Relaxed structures: InAs/Al0.5Ga0.5As0.375Sb0.625 on InP(001)

Each layer is strained to the substrate's lattice, and an alloy is one quasirandom cell.

Bulk Al0.5Ga0.5As0.375Sb0.625, strained in its (001) plane (8 Al, 6 As, 8 Ga and 10 Sb atoms), relaxed in r2SCAN+rVV10:
32
Lattice="8.3226 0 0 0 8.3226 0 0 0 12.0446" pbc="T T T"
Al 0.009 8.321 0.546
Al 4.145 0.119 0.638
Al 8.225 4.158 0.626
Ga 4.257 4.081 0.721
As 6.268 4.138 2.148
Sb 2.055 0.01 2.186
Sb 6.262 0.01 2.184
Sb 2.069 4.15 2.184
Al 6.242 6.105 3.641
Al 6.257 2.206 3.67
Ga 2.09 6.252 3.749
Al 2.074 2.067 3.782
Sb 4.192 2.099 5.324
Sb 8.296 2.096 5.311
Sb 4.184 6.22 5.306
Sb 8.306 6.22 5.292
Al 8.199 0.006 6.88
Ga 0.096 4.152 6.884
Ga 4.062 4.167 6.922
Ga 4.275 8.315 6.89
Sb 2.076 0.006 8.355
As 6.254 0.022 8.381
As 2.058 4.144 8.369
Sb 6.259 4.155 8.351
Ga 1.991 6.135 9.808
Ga 6.325 6.324 9.786
Al 6.245 2.002 9.873
Ga 2.079 2.173 9.871
As 4.172 2.117 11.256
As 8.312 2.097 11.259
Sb 4.171 6.228 11.265
As 8.304 6.222 11.255

A superlattice of the two layers (14 Al, 31 As, 10 Ga, 24 In and 17 Sb atoms), relaxed in r2SCAN:
96
Lattice="8.3226 0 0 0 8.3226 0 0 0 36.9917" pbc="T T T"
In 4.193 8.317 0.805
In 8.298 8.298 0.827
In 0.003 4.19 0.881
In 4.162 4.166 0.853
As 2.091 4.166 2.424
As 6.236 4.171 2.428
As 2.09 8.315 2.361
As 6.239 8.314 2.417
In 2.084 2.062 3.962
In 6.244 2.08 3.979
In 6.238 6.244 3.998
In 2.089 6.259 3.974
As 0.007 2.076 5.54
As 4.159 2.076 5.543
As 0.008 6.246 5.546
As 4.157 6.247 5.559
In 0.002 0.001 7.116
In 4.163 0.005 7.122
In 0.005 4.159 7.111
In 4.161 4.157 7.115
As 2.081 0.001 8.684
As 6.245 0.001 8.686
As 2.082 4.16 8.685
As 6.246 4.16 8.684
In 2.083 6.243 10.249
In 2.081 2.079 10.251
In 6.244 2.078 10.257
In 6.243 6.244 10.255
As 0.005 2.073 11.824
As 4.158 2.073 11.822
As 0.005 6.249 11.82
As 4.159 6.248 11.823
In 4.148 0 13.403
In 0.004 4.163 13.376
In 4.158 4.159 13.378
In 0.016 8.321 13.403
As 2.079 4.161 14.949
As 6.244 4.16 14.931
As 6.243 0.001 14.951
As 2.081 8.321 15.003
In 2.078 2.107 16.548
In 6.244 2.09 16.504
In 2.081 6.213 16.549
In 6.239 6.232 16.498
As 4.182 2.108 18.11
As 8.301 2.103 18.12
As 4.184 6.217 18.105
As 8.297 6.217 18.109
Al 4.185 8.318 19.39
Al 8.294 8.316 19.402
Ga 4.223 4.167 19.503
Al 8.237 4.166 19.488
As 6.237 4.164 20.937
Sb 2.085 8.315 20.944
Sb 2.078 4.173 21.016
Sb 6.233 8.317 21.018
Al 6.224 2.222 22.443
Al 2.1 2.047 22.547
Al 6.238 6.097 22.456
Ga 2.088 6.279 22.558
Sb 8.296 2.096 24.046
Sb 4.188 2.1 24.114
Sb 4.181 6.222 24.103
Sb 8.304 6.223 24.085
Al 8.194 0.021 25.639
Ga 0.099 4.138 25.644
Ga 4.052 4.167 25.7
Ga 4.281 8.318 25.669
Sb 2.072 0.008 27.107
As 6.259 0.026 27.142
As 2.051 4.139 27.13
Sb 6.26 4.151 27.108
Ga 6.325 6.323 28.536
Al 6.246 2.001 28.625
Ga 2.077 2.169 28.618
Ga 1.987 6.136 28.555
As 4.171 2.115 29.991
As 8.314 2.095 29.994
Sb 4.168 6.23 30.007
As 8.305 6.224 29.993
Al 0.023 -0.001 31.316
Al 4.13 0.125 31.417
Al 8.222 4.156 31.39
Ga 4.265 4.075 31.494
Sb 6.267 0.014 32.918
Sb 2.064 4.144 32.924
As 6.278 4.131 32.919
Sb 2.048 0.02 32.978
Al 6.277 2.182 34.423
Al 6.246 6.126 34.371
Ga 2.089 6.226 34.499
Al 2.054 2.1 34.559
Sb 4.202 2.104 36.025
Sb 4.197 6.216 36.007
Sb 8.298 6.215 36.006
Sb 8.287 2.11 36.091
